Relaxed structures: P4/nmm TmOI(001) on Pm-3m SrTiO3(100)

1 cell of TmOI(001) on 1 of SrTiO3(100), with [010] along [010]; the film is strained by +1.3% and +1.3% in the plane and −1.2% along its normal. The learned potential PET-MAD placed the film on the substrate, for up to three pairs of terminations. DFT then relaxed up to 6 Å on each side of the interface, with the rest of the substrate held and the rest of the film rigid, and the same atoms of each slab alone.

The interface (4 I, 19 O, 5 Sr, 5 Ti and 4 Tm atoms), relaxed in r2SCAN+rVV10:
37
Lattice="3.902 0 0 0 3.902 0 0 0 50.4" pbc="T T F"
O 1.989 0.034 7.191
O 0.046 1.979 7.197
Ti 1.89 1.905 7.285
Sr 3.867 3.886 9.025
O 1.97 1.957 9.125
O 1.979 0.001 11.076
Ti 1.908 1.948 11.093
O 0.022 1.952 11.075
Sr 0 0 13.015
O 1.951 1.951 13.015
O 1.951 0 14.966
O 0 1.951 14.966
Ti 1.951 1.951 14.966
Sr 0 0 16.917
O 1.951 1.951 16.917
O 1.951 0 18.868
O 0 1.951 18.868
Ti 1.951 1.951 18.868
Sr 3.901 0 20.771
O 1.952 1.951 20.812
O 1.951 0 22.773
O 0 1.951 22.773
Ti 1.947 1.952 22.818
Sr 3.897 0.002 24.512
O 1.953 1.95 24.728
I 3.861 3.848 28.092
Tm 1.908 1.898 29.964
O 3.86 1.898 31.001
O 1.909 3.849 31.001
Tm 3.859 3.849 32.038
I 1.909 1.896 33.914
I 3.861 3.847 37.11
Tm 1.91 1.896 38.989
O 3.859 1.897 40.083
O 1.908 3.848 40.083
Tm 3.856 3.848 41.179
I 1.904 1.898 43.086

The strained slab of P4/nmm TmOI(001) alone (4 I, 4 O and 4 Tm atoms), relaxed in r2SCAN+rVV10:
12
Lattice="3.902 0 0 0 3.902 0 0 0 28.8" pbc="T T F"
I 3.861 3.841 6.97
Tm 1.911 1.891 8.857
O 3.862 1.891 9.892
O 1.911 3.841 9.892
Tm 3.862 3.842 10.928
I 1.911 1.89 12.815
I 3.863 3.841 16.01
Tm 1.912 1.89 17.89
O 3.861 1.891 18.983
O 1.91 3.842 18.983
Tm 3.859 3.842 20.079
I 1.906 1.892 21.986

The interface (4 I, 19 O, 5 Sr, 5 Ti and 4 Tm atoms), relaxed in r2SCAN+rVV10:
37
Lattice="3.902 0 0 0 3.902 0 0 0 50.4" pbc="T T F"
O 1.948 1.948 7.349
Sr 0.004 0.002 7.558
Ti 1.952 1.952 9.25
O 3.901 1.949 9.295
O 1.95 3.9 9.294
Sr 0.002 0.001 11.303
O 1.95 1.949 11.261
O 1.951 0 13.196
O 0 1.951 13.196
Ti 1.951 1.951 13.196
Sr 0 0 15.147
O 1.951 1.951 15.147
O 1.951 0 17.098
O 0 1.951 17.098
Ti 1.951 1.951 17.098
Sr 0 0 19.049
O 1.951 1.951 19.049
O 1.953 0.004 20.99
Ti 1.943 1.941 20.979
O 0.003 1.955 20.99
O 1.963 1.965 22.947
Sr 3.881 3.882 23.048
Ti 1.895 1.895 24.797
O 1.98 0.04 24.869
O 0.037 1.982 24.869
I 2.008 2.031 27.978
Tm 0.057 0.083 29.834
O 2.008 0.082 30.871
O 0.056 2.034 30.871
Tm 2.007 2.034 31.907
I 0.056 0.083 33.786
I 2.008 2.034 36.981
Tm 0.057 0.083 38.861
O 2.006 0.083 39.955
O 0.055 2.035 39.955
Tm 2.003 2.035 41.05
I 0.051 0.085 42.957
